Relaxed crystal structures

Pt2O3 (R-3m), relaxed in r2SCAN:
{"group": "R-3m", "cell": {"a": 3.141, "c": 44.309}, "sites": [["Pt", "3a", 0, 0, 0], ["Pt", "3b", 0, 0, 0.5], ["Pt", "6c", 0, 0, 0.235], ["O", "6c", 0, 0, 0.0775], ["O", "6c", 0, 0, 0.3125], ["O", "6c", 0, 0, 0.4545]]}

Pt2O3 (Cmmm), relaxed in r2SCAN:
{"group": "Cmmm", "cell": {"a": 7.483, "b": 10.132, "c": 3.111}, "sites": [["Pt", "2a", 0, 0, 0], ["Pt", "2b", 0.5, 0, 0], ["Pt", "4f", 0.25, 0.25, 0.5], ["O", "8p", 0.1944, 0.1313, 0], ["O", "4j", 0, 0.3629, 0.5]]}

Pt2O3 (P2/m), relaxed in r2SCAN:
{"group": "P2/m", "cell": {"a": 6.211, "b": 3.132, "c": 6.303, "beta": 109.42}, "sites": [["Pt", "1a", 0, 0, 0], ["Pt", "1e", 0.5, 0.5, 0], ["Pt", "1f", 0, 0.5, 0.5], ["Pt", "1g", 0.5, 0, 0.5], ["O", "2n", 0.8609, 0.5, 0.1359], ["O", "2n", 0.4333, 0.5, 0.2865], ["O", "2m", 0.8308, 0, 0.559]]}

Pt2O3 (Cccm), relaxed in r2SCAN:
{"group": "Cccm", "cell": {"a": 7.874, "b": 23.571, "c": 5.555}, "sites": [["Pt", "8h", 0, 0.3344, 0.25], ["Pt", "8l", 0.3681, 0.9613, 0], ["Pt", "8l", 0.3736, 0.2918, 0], ["Pt", "8l", 0.3837, 0.6224, 0], ["O", "8g", 0.2491, 0, 0.25], ["O", "16m", 0.2515, 0.3346, 0.253], ["O", "8h", 0, 0.0832, 0.25], ["O", "8h", 0, 0.4185, 0.25], ["O", "8h", 0, 0.2504, 0.25]]}

Pt2O3 (Ama2), relaxed in r2SCAN:
{"group": "Ama2", "cell": {"a": 5.572, "b": 23.618, "c": 7.864}, "sites": [["Pt", "4a", 0, 0, 0], ["Pt", "8c", 0.0007, 0.3309, 0.0006], ["Pt", "4b", 0.25, 0.9586, 0.3783], ["Pt", "4b", 0.25, 0.0418, 0.6228], ["Pt", "4b", 0.25, 0.7096, 0.6147], ["Pt", "4b", 0.25, 0.6255, 0.3592], ["Pt", "4b", 0.25, 0.3754, 0.6239], ["O", "4a", 0, 0, 0.2519], ["O", "4a", 0, 0, 0.7489], ["O", "8c", -0.0012, 0.3336, 0.2453], ["O", "8c", 0.001, 0.3323, 0.7455], ["O", "8c", 0.0005, 0.0838, -0.0036], ["O", "8c", -0.0025, 0.4157, -0.0033], ["O", "8c", 0.0003, 0.2499, 0.0021]]}

Pt2O3 (P2/m), relaxed in r2SCAN:
{"group": "P2/m", "cell": {"a": 6.308, "b": 3.14, "c": 46.797, "beta": 89.86}, "sites": [["Pt", "2m", 0.8671, 0, 0.0281], ["Pt", "2m", 0.602, 0, 0.0842], ["Pt", "2m", 0.3406, 0, 0.1405], ["Pt", "2m", 0.0972, 0, 0.1958], ["Pt", "2n", 0.3672, 0.5, 0.0281], ["Pt", "2n", 0.1023, 0.5, 0.0842], ["Pt", "2n", 0.8408, 0.5, 0.1403], ["Pt", "2n", 0.5925, 0.5, 0.1974], ["Pt", "2n", 0.2489, 0.5, 0.2592], ["Pt", "2n", 0.7466, 0.5, 0.3291], ["Pt", "2n", 0.247, 0.5, 0.3972], ["Pt", "2n", 0.7492, 0.5, 0.4658], ["Pt", "2m", 0.7458, 0, 0.2613], ["Pt", "2m", 0.247, 0, 0.3283], ["Pt", "2m", 0.7469, 0, 0.3974], ["Pt", "2m", 0.2493, 0, 0.4657], ["O", "2n", 0.054, 0.5, 0.0411], ["O", "2n", 0.6802, 0.5, 0.015], ["O", "2n", 0.7887, 0.5, 0.0971], ["O", "2n", 0.415, 0.5, 0.0711], ["O", "2n", 0.5261, 0.5, 0.1539], ["O", "2n", 0.1536, 0.5, 0.1271], ["O", "2n", 0.2798, 0.5, 0.2125], ["O", "2n", 0.9059, 0.5, 0.1825], ["O", "2m", 0.4367, 0, 0.2666], ["O", "2m", 0.057, 0, 0.2524], ["O", "2m", 0.9368, 0, 0.3357], ["O", "2m", 0.5575, 0, 0.3218], ["O", "2m", 0.4364, 0, 0.4042], ["O", "2m", 0.0573, 0, 0.3903], ["O", "2m", 0.9389, 0, 0.4727], ["O", "2m", 0.5598, 0, 0.4588], ["O", "2n", 0.7957, 0.5, 0.2871], ["O", "2n", 0.732, 0.5, 0.2346], ["O", "2n", 0.2918, 0.5, 0.3546], ["O", "2n", 0.203, 0.5, 0.3019], ["O", "2n", 0.7964, 0.5, 0.4234], ["O", "2n", 0.6974, 0.5, 0.3715], ["O", "2n", 0.2977, 0.5, 0.4918], ["O", "2n", 0.2011, 0.5, 0.4397]]}

Pt2O3 (P-1), relaxed in r2SCAN:
{"group": "P-1", "cell": {"a": 5.52, "b": 5.57, "c": 31.612, "alpha": 89.77, "beta": 92.42, "gamma": 89.3}, "sites": [["Pt", "2i", 0.2491, 0.1404, 0], ["Pt", "2i", 0.2611, 0.6275, 0.0669], ["Pt", "2i", 0.7611, 0.3696, 0.067], ["Pt", "2i", 0.1408, 0.0481, 0.1423], ["Pt", "2i", 0.6412, 0.9672, 0.1436], ["Pt", "2i", 0.4267, 0.5075, 0.1895], ["Pt", "2i", 0.4468, 0.5041, 0.2774], ["Pt", "2i", 0.4679, 0.5033, 0.3649], ["Pt", "2i", 0.489, 0.5009, 0.4547], ["Pt", "2i", 0.9288, 0.253, 0.2324], ["Pt", "2i", 0.9459, 0.7591, 0.2329], ["Pt", "2i", 0.9767, 0.2511, 0.4105], ["Pt", "2i", 0.9802, 0.7533, 0.4106], ["Pt", "2i", 0.2058, 0.0121, 0.3214], ["Pt", "2i", 0.7087, -0.004, 0.3212], ["Pt", "2i", 0.2496, 0.0046, 0.5], ["O", "2i", 0.4373, 0.3934, 0.0327], ["O", "2i", 0.9395, 0.1069, 0.0337], ["O", "2i", 0.9378, 0.6047, 0.0332], ["O", "2i", 0.4362, 0.8858, 0.0332], ["O", "2i", 0.5702, 0.1447, 0.0954], ["O", "2i", 0.0749, 0.3651, 0.1025], ["O", "2i", 0.5705, 0.6208, 0.1032], ["O", "2i", 0.0652, 0.8351, 0.099], ["O", "2i", 0.1779, 0.2654, 0.1899], ["O", "2i", 0.1759, 0.7748, 0.186], ["O", "2i", 0.6808, 0.7458, 0.1902], ["O", "2i", 0.6804, 0.2503, 0.184], ["O", "2i", 0.1693, 0.2823, 0.2804], ["O", "2i", 0.2215, 0.783, 0.2741], ["O", "2i", 0.6704, 0.2252, 0.2734], ["O", "2i", 0.7255, 0.7265, 0.2806], ["O", "2i", 0.2216, 0.2505, 0.3671], ["O", "2i", 0.2135, 0.7534, 0.3647], ["O", "2i", 0.7226, 0.254, 0.3643], ["O", "2i", 0.7144, 0.7567, 0.3671], ["O", "2i", 0.232, 0.2579, 0.456], ["O", "2i", 0.2444, 0.76, 0.4546], ["O", "2i", 0.733, 0.2414, 0.4544], ["O", "2i", 0.7464, 0.744, 0.456]]}

Pt2O3 (Cmc21), relaxed in r2SCAN:
{"group": "Cmc2_1", "cell": {"a": 3.135, "b": 127.816, "c": 4.511}, "sites": [["Pt", "4a", 0, 0.0087, 0.6556], ["Pt", "4a", 0, 0.5085, 0.1597], ["Pt", "4a", 0, 0.0266, 0.28], ["Pt", "4a", 0, 0.5253, 0.779], ["Pt", "4a", 0, 0.0458, 0.0599], ["Pt", "4a", 0, 0.5638, 0.5472], ["Pt", "4a", 0, 0.0815, 0.0443], ["Pt", "4a", 0, 0.5992, 0.5447], ["Pt", "4a", 0, 0.117, 0.0445], ["Pt", "4a", 0, 0.6347, 0.5445], ["Pt", "4a", 0, 0.1524, 0.0445], ["Pt", "4a", 0, 0.6702, 0.5444], ["Pt", "4a", 0, 0.1879, 0.0444], ["Pt", "4a", 0, 0.7056, 0.5444], ["Pt", "4a", 0, 0.2234, 0.0444], ["Pt", "4a", 0, 0.7411, 0.5444], ["O", "4a", 0, 0.5409, 0.8163], ["O", "4a", 0, 0.5507, 0.3013], ["O", "4a", 0, 0.0591, 0.7873], ["O", "4a", 0, 0.0688, 0.3054], ["O", "4a", 0, 0.5766, 0.803], ["O", "4a", 0, 0.5865, 0.2833], ["O", "4a", 0, 0.0942, 0.7839], ["O", "4a", 0, 0.1043, 0.3058], ["O", "4a", 0, 0.6119, 0.8056], ["O", "4a", 0, 0.622, 0.2834], ["O", "4a", 0, 0.1296, 0.7833], ["O", "4a", 0, 0.1398, 0.3057], ["O", "4a", 0, 0.6474, 0.8056], ["O", "4a", 0, 0.6575, 0.2833], ["O", "4a", 0, 0.1651, 0.7833], ["O", "4a", 0, 0.1752, 0.3056], ["O", "4a", 0, 0.6828, 0.8056], ["O", "4a", 0, 0.693, 0.2833], ["O", "4a", 0, 0.2006, 0.7832], ["O", "4a", 0, 0.2107, 0.3056], ["O", "4a", 0, 0.7183, 0.8056], ["O", "4a", 0, 0.7285, 0.2832], ["O", "4a", 0, 0.2361, 0.7832], ["O", "4a", 0, 0.2462, 0.3056]]}

Pt2O3 (Cmmm), relaxed in r2SCAN:
{"group": "Cmmm", "cell": {"a": 6.534, "b": 11.845, "c": 3.078}, "sites": [["Pt", "2a", 0, 0, 0], ["Pt", "2c", 0.5, 0, 0.5], ["Pt", "4e", 0.25, 0.25, 0], ["O", "4h", 0.1952, 0, 0.5], ["O", "4i", 0, 0.1629, 0], ["O", "4i", 0, 0.3762, 0]]}

Pt2O3 (Cm), relaxed in r2SCAN:
{"group": "Cm", "cell": {"a": 127.678, "b": 3.135, "c": 4.518, "beta": 88.37}, "sites": [["Pt", "2a", 0.0087, 0, 0.649], ["Pt", "2a", 0.5085, 0, 0.1557], ["Pt", "2a", 0.0264, 0, 0.2789], ["Pt", "2a", 0.5255, 0, 0.7806], ["Pt", "2a", 0.0458, 0, 0.0504], ["Pt", "2a", 0.5639, 0, 0.5211], ["Pt", "2a", 0.0816, 0, 1.0036], ["Pt", "2a", 0.5993, 0, 0.4897], ["Pt", "2a", 0.117, 0, 0.9753], ["Pt", "2a", 0.6348, 0, 0.461], ["Pt", "2a", 0.1525, 0, 0.9467], ["Pt", "2a", 0.6703, 0, 0.4324], ["Pt", "2a", 0.188, 0, 0.9181], ["Pt", "2a", 0.7058, 0, 0.4038], ["Pt", "2a", 0.2235, 0, 0.8895], ["Pt", "2a", 0.7412, 0, 0.3753], ["Pt", "2a", 0.9918, 0, 0.03], ["Pt", "2a", 0.4914, 0, 0.5305], ["Pt", "2a", 0.9739, 0, 0.3983], ["Pt", "2a", 0.4747, 0, 0.8936], ["Pt", "2a", 0.9544, 0, 0.2203], ["Pt", "2a", 0.4364, 0, 0.7208], ["Pt", "2a", 0.9187, 0, 0.232], ["Pt", "2a", 0.4009, 0, 0.7467], ["Pt", "2a", 0.8832, 0, 0.2609], ["Pt", "2a", 0.3654, 0, 0.7752], ["Pt", "2a", 0.8477, 0, 0.2895], ["Pt", "2a", 0.33, 0, 0.8038], ["Pt", "2a", 0.8122, 0, 0.3181], ["Pt", "2a", 0.2945, 0, 0.8324], ["Pt", "2a", 0.7767, 0, 0.3467], ["Pt", "2a", 0.259, 0, 0.861], ["O", "2a", 0.541, 0, 0.8108], ["O", "2a", 0.4593, 0, 0.9744], ["O", "2a", 0.5507, 0, 0.2868], ["O", "2a", 0.4495, 0, 0.4656], ["O", "2a", 0.0591, 0, 0.764], ["O", "2a", 0.9411, 0, 0.9563], ["O", "2a", 0.0688, 0, 0.2748], ["O", "2a", 0.9314, 0, 0.4828], ["O", "2a", 0.5767, 0, 0.7661], ["O", "2a", 0.4236, 0, 0.9868], ["O", "2a", 0.5866, 0, 0.2385], ["O", "2a", 0.4136, 0, 0.4751], ["O", "2a", 0.0943, 0, 0.7329], ["O", "2a", 0.906, 0, 0.9818], ["O", "2a", 0.1044, 0, 0.2468], ["O", "2a", 0.8959, 0, 0.512], ["O", "2a", 0.612, 0, 0.7405], ["O", "2a", 0.3882, 0, 0.018], ["O", "2a", 0.6221, 0, 0.2099], ["O", "2a", 0.3781, 0, 0.5037], ["O", "2a", 0.1297, 0, 0.7038], ["O", "2a", 0.8705, 0, 0.0099], ["O", "2a", 0.1399, 0, 0.2182], ["O", "2a", 0.8604, 0, 0.5406], ["O", "2a", 0.6475, 0, 0.7121], ["O", "2a", 0.3528, 0, 0.0467], ["O", "2a", 0.6576, 0, 0.1814], ["O", "2a", 0.3426, 0, 0.5323], ["O", "2a", 0.1652, 0, 0.6752], ["O", "2a", 0.835, 0, 0.0384], ["O", "2a", 0.1753, 0, 0.1896], ["O", "2a", 0.8249, 0, 0.5691], ["O", "2a", 0.683, 0, 0.6835], ["O", "2a", 0.3173, 0, 0.0753], ["O", "2a", 0.6931, 0, 0.1528], ["O", "2a", 0.3072, 0, 0.5609], ["O", "2a", 0.2007, 0, 0.6467], ["O", "2a", 0.7995, 0, 0.067], ["O", "2a", 0.2108, 0, 0.161], ["O", "2a", 0.7894, 0, 0.5977], ["O", "2a", 0.7184, 0, 0.6549], ["O", "2a", 0.2818, 0, 0.1038], ["O", "2a", 0.7286, 0, 0.1242], ["O", "2a", 0.2717, 0, 0.5895], ["O", "2a", 0.2362, 0, 0.6181], ["O", "2a", 0.764, 0, 0.0956], ["O", "2a", 0.2463, 0, 0.1324], ["O", "2a", 0.7539, 0, 0.6263]]}

Pt2O3 (Cmce), relaxed in r2SCAN:
{"group": "Cmce", "cell": {"a": 6.426, "b": 8.767, "c": 16.025}, "sites": [["Pt", "8f", 0, 0.2138, 0.2061], ["Pt", "8f", 0, 0.2394, 0.9969], ["Pt", "16g", 0.2469, 0.0122, 0.1452], ["O", "8e", 0.25, 0.3784, 0.25], ["O", "8f", 0, 0.1053, 0.8931], ["O", "8f", 0, 0.122, 0.3166], ["O", "8f", 0, 0.1463, 0.605], ["O", "16g", 0.2443, 0.1298, 0.4606]]}

Pd2O3 (Cmce), relaxed in r2SCAN:
{"group": "Cmce", "cell": {"a": 6.331, "b": 8.769, "c": 15.85}, "sites": [["Pd", "8f", 0, 0.2176, 0.207], ["Pd", "8f", 0, 0.2389, 0.9968], ["Pd", "16g", 0.2467, 0.0113, 0.1453], ["O", "8e", 0.25, 0.3771, 0.25], ["O", "8f", 0, 0.1043, 0.8933], ["O", "8f", 0, 0.1233, 0.3165], ["O", "8f", 0, 0.1468, 0.605], ["O", "16g", 0.2444, 0.1288, 0.4604]]}

Pd2O3 (P2/m), relaxed in r2SCAN:
{"group": "P2/m", "cell": {"a": 6.208, "b": 3.083, "c": 6.214, "beta": 109.41}, "sites": [["Pd", "1a", 0, 0, 0], ["Pd", "1e", 0.5, 0.5, 0], ["Pd", "1f", 0, 0.5, 0.5], ["Pd", "1g", 0.5, 0, 0.5], ["O", "2n", 0.8557, 0.5, 0.1383], ["O", "2n", 0.4316, 0.5, 0.2834], ["O", "2m", 0.8312, 0, 0.567]]}
